Relaxed point defects in S3Se (Fddd)

Each is one defect in a periodic cell, named by the atoms that it adds and removes. Nearby atoms may have rearranged, and its site needn't be the most stable one. Unless it was free, the lattice is the bulk crystal's, which may come from another functional.

As in place of one Se atom (AsS48Se15, charge -1), loosely relaxed in r2SCAN+rVV10:
64
Lattice="-10.3839 0 0 0 12.9599 0 -5.1919 0 -12.4925" pbc="T T T"
Se -9.846 3.381 -12.461
As -8.409 12.838 -12.461
Se -13.536 6.258 -12.41
Se -15.031 9.961 -12.432
S -14.061 0.605 -11.162
S -14.49 2.589 -11.171
S -9.272 9.111 -11.165
S -8.872 7.119 -11.149
S -7.391 0.444 -10.587
S -10.799 2.79 -10.557
S -12.599 6.874 -10.512
S -5.6 9.312 -10.523
S -7.404 4.374 -9.525
S -5.547 5.258 -9.506
S -12.599 10.874 -9.522
S -10.744 11.769 -9.527
S -10.758 4.359 -9.248
S -12.594 5.285 -9.226
S -5.621 10.841 -9.154
S -7.408 11.834 -9.184
S -10.736 0.379 -8.22
S -7.46 2.804 -8.225
S -5.537 6.854 -8.228
S -12.612 9.32 -8.199
S -4.079 0.608 -7.583
S -3.681 2.598 -7.56
S -9.276 7.111 -7.576
S -8.87 9.102 -7.583
Se -8.37 3.476 -6.32
Se -4.621 6.241 -6.318
Se -3.161 9.966 -6.299
Se -9.802 12.703 -6.326
Se -5.745 0.204 -6.188
Se -12.402 2.997 -6.157
Se -10.947 6.727 -6.179
Se -7.203 9.509 -6.192
S -6.7 3.869 -4.928
S -6.285 5.858 -4.913
S -11.879 10.356 -4.901
S -11.447 12.339 -4.894
S -2.967 3.646 -4.268
S -10.039 6.094 -4.271
S -8.136 10.124 -4.284
S -4.815 12.574 -4.274
S -8.157 1.187 -3.275
S -9.994 2.112 -3.299
S -2.975 7.647 -3.28
S -4.8 8.599 -3.274
S -4.851 1.2 -2.989
S -10.025 7.683 -2.981
S -8.163 8.553 -2.98
S -3.002 2.097 -2.925
S -10.023 3.647 -1.951
S -2.982 6.086 -1.959
S -8.16 12.57 -1.974
S -4.774 10.15 -1.941
S -1.074 10.384 -1.36
S -6.323 3.874 -1.338
S -6.675 5.874 -1.313
S -1.521 12.398 -1.35
Se -7.211 0.235 -0.084
Se -0.585 2.939 -0.079
Se -2.03 6.737 -0.078
Se -5.746 9.498 -0.07

As in place of one Se atom (AsS48Se15, charge +1), loosely relaxed in r2SCAN+rVV10:
64
Lattice="-10.3839 0 0 0 12.9599 0 -5.1919 0 -12.4925" pbc="T T T"
Se -9.775 3.454 -12.412
Se -13.532 6.239 -12.405
As -8.192 11.969 -12.427
Se -15.127 10.321 -12.283
S -14.354 2.728 -11.21
S -13.925 0.75 -11.14
S -8.872 7.073 -11.133
S -9.456 9.019 -11.085
S -7.05 0.083 -10.844
S -10.71 2.829 -10.509
S -12.618 6.849 -10.49
S -5.609 9.345 -10.525
S -7.357 4.333 -9.596
S -5.552 5.321 -9.546
S -12.701 10.904 -9.509
S -10.8 11.688 -9.54
S -10.744 4.389 -9.192
S -12.605 5.264 -9.2
S -7.425 11.826 -9.224
S -5.681 10.741 -9.029
S -10.694 0.355 -8.305
S -7.347 2.771 -8.284
S -5.635 6.885 -8.237
S -12.776 9.317 -8.224
S -4.057 0.631 -7.563
S -3.67 2.624 -7.52
S -9.336 7.109 -7.546
S -8.948 9.102 -7.537
Se -8.322 3.397 -6.394
Se -9.767 12.718 -6.399
Se -4.677 6.302 -6.334
Se -3.2 9.972 -6.272
Se -5.733 0.214 -6.182
Se -7.268 9.515 -6.16
Se -12.385 2.99 -6.123
Se -10.994 6.728 -6.138
S -6.689 3.847 -4.976
S -11.832 10.348 -4.984
S -11.429 12.341 -4.998
S -6.334 5.846 -4.948
S -4.824 12.549 -4.268
S -2.957 3.652 -4.243
S -10.055 6.122 -4.239
S -8.173 10.156 -4.249
S -8.232 1.154 -3.328
S -10.049 2.113 -3.304
S -4.828 8.613 -3.275
S -2.957 7.777 -3.248
S -4.889 1.169 -2.975
S -3.051 2.101 -2.917
S -10.036 7.697 -2.932
S -8.188 8.596 -2.932
S -9.997 3.679 -1.997
S -2.915 6.188 -1.967
S -8.224 12.584 -1.971
S -4.94 10.125 -1.896
S -1.754 12.473 -1.728
S -6.262 3.858 -1.309
S -6.662 5.847 -1.306
S -1.441 10.53 -1.08
Se -7.173 0.286 -0.145
Se -0.501 3.07 -0.067
Se -2.008 6.86 -0.07
Se -5.896 9.371 -0.043

As in place of one Se atom (AsS48Se15, atomic moments summing to 0.5 μB), loosely relaxed in r2SCAN+rVV10:
64
Lattice="-10.3839 0 0 0 12.9599 0 -5.1919 0 -12.4925" pbc="T T T"
Se -9.779 3.403 -12.402
Se -13.506 6.217 -12.428
Se -15.058 9.991 -12.409
As -8.315 12.421 -12.32
S -14.072 0.605 -11.186
S -14.498 2.588 -11.177
S -8.898 7.056 -11.162
S -9.346 9.035 -11.134
S -7.307 0.48 -10.584
S -5.755 9.399 -10.558
S -10.76 2.789 -10.518
S -12.581 6.845 -10.527
S -7.417 4.377 -9.514
S -5.561 5.263 -9.52
S -12.623 10.862 -9.521
S -10.75 11.712 -9.515
S -10.774 4.345 -9.199
S -12.61 5.275 -9.221
S -5.645 10.9 -9.185
S -7.407 11.992 -9.141
S -5.55 6.865 -8.25
S -10.707 0.356 -8.247
S -7.446 2.815 -8.199
S -12.675 9.297 -8.211
S -4.073 0.613 -7.574
S -3.7 2.609 -7.581
S -9.287 7.108 -7.574
S -8.881 9.098 -7.576
Se -8.368 3.478 -6.301
Se -4.624 6.253 -6.342
Se -3.18 9.956 -6.298
Se -9.786 12.719 -6.335
Se -5.732 0.215 -6.168
Se -12.417 3.03 -6.194
Se -10.944 6.716 -6.165
Se -7.213 9.509 -6.189
S -6.687 3.886 -4.928
S -6.287 5.878 -4.937
S -11.871 10.358 -4.938
S -11.449 12.344 -4.93
S -2.994 3.67 -4.305
S -10.016 6.1 -4.262
S -8.141 10.14 -4.283
S -4.781 12.555 -4.275
S -8.153 1.222 -3.286
S -10.005 2.115 -3.299
S -2.96 7.726 -3.257
S -4.805 8.632 -3.269
S -4.803 1.169 -2.974
S -2.972 2.109 -2.99
S -10.008 7.679 -2.965
S -8.163 8.586 -2.959
S -10.047 3.655 -1.959
S -2.967 6.124 -1.988
S -8.145 12.591 -2.004
S -4.849 10.158 -1.911
S -1.039 10.426 -1.42
S -1.5 12.42 -1.376
S -6.243 3.83 -1.315
S -6.638 5.822 -1.323
Se -7.214 0.244 -0.1
Se -0.599 2.994 -0.068
Se -2.035 6.728 -0.081
Se -5.806 9.455 -0.044
